Relaxed structures: Fm-3m Ag(110) on Pm-3m YbHg(110)

3 cells of Ag(110) on 2 of YbHg(110), with [1-1-2] along [1-10]; the film is strained by +2.9% and +2.9% in the plane and −1.8% along its normal. The learned potential PET-MAD placed the film on the substrate, for up to three pairs of terminations. DFT then relaxed up to 6 Å on each side of the interface, with the rest of the substrate held and the rest of the film rigid, and the same atoms of each slab alone.

The interface (Ag24Hg10Yb10), relaxed in r2SCAN+rVV10:
44
Lattice="0 5.1437 0 -7.2743 0 0 0 0 35.84" pbc="T T F"
Yb -3.637 0.004 6.521
Yb 0 0.004 6.521
Hg -5.459 2.576 6.722
Hg -1.822 2.576 6.722
Hg -5.453 0.004 9.197
Hg -1.816 0.004 9.197
Yb -3.639 2.573 9.336
Yb -0.001 2.573 9.336
Yb -3.637 0 11.981
Yb 0 0 11.981
Hg -5.456 2.572 11.981
Hg -1.819 2.572 11.981
Yb -0.033 2.575 14.547
Yb -3.604 2.546 14.634
Hg -5.403 5.122 14.593
Hg -1.874 5.13 14.566
Yb -0.037 0.049 17.037
Hg -5.522 2.545 17.022
Yb -3.692 5.044 17.348
Hg -1.681 2.62 17.716
Ag -4.014 2.126 19.402
Ag -6.471 3.665 19.447
Ag -1.637 0.248 19.502
Ag -6.451 1.114 20.728
Ag -1.616 2.85 20.803
Ag -4.076 4.643 20.768
Ag -4.054 2.036 22.213
Ag -6.486 3.707 22.23
Ag -1.633 0.292 22.254
Ag -6.481 1.159 23.617
Ag -1.635 2.866 23.631
Ag -4.059 4.585 23.627
Ag -1.632 0.3 25.053
Ag -4.056 2.015 25.053
Ag -6.481 3.73 25.053
Ag -6.479 1.157 26.436
Ag -1.629 2.871 26.436
Ag -4.054 4.586 26.436
Ag -1.629 0.297 27.93
Ag -4.054 2.011 27.93
Ag -6.478 3.726 27.93
Ag -6.481 1.153 29.184
Ag -1.632 2.868 29.184
Ag -4.056 4.583 29.184

The strained slab of Fm-3m Ag(110) alone (Ag24), relaxed in r2SCAN+rVV10:
24
Lattice="0 5.1437 0 -7.2743 0 0 0 0 23.04" pbc="T T F"
Ag -1.65 0.28 6.676
Ag -4.074 1.995 6.676
Ag -6.499 3.709 6.676
Ag -6.498 1.138 7.924
Ag -1.648 2.852 7.924
Ag -4.073 4.567 7.924
Ag -1.649 0.281 9.43
Ag -4.074 1.995 9.43
Ag -6.499 3.71 9.43
Ag -6.499 1.138 10.802
Ag -1.649 2.853 10.802
Ag -4.074 4.567 10.802
Ag -1.649 0.281 12.233
Ag -4.073 1.995 12.233
Ag -6.498 3.71 12.233
Ag -6.496 1.137 13.616
Ag -1.646 2.851 13.616
Ag -4.071 4.566 13.616
Ag -1.646 0.277 15.11
Ag -4.071 1.992 15.11
Ag -6.495 3.706 15.11
Ag -6.498 1.134 16.364
Ag -1.649 2.848 16.364
Ag -4.073 4.563 16.364
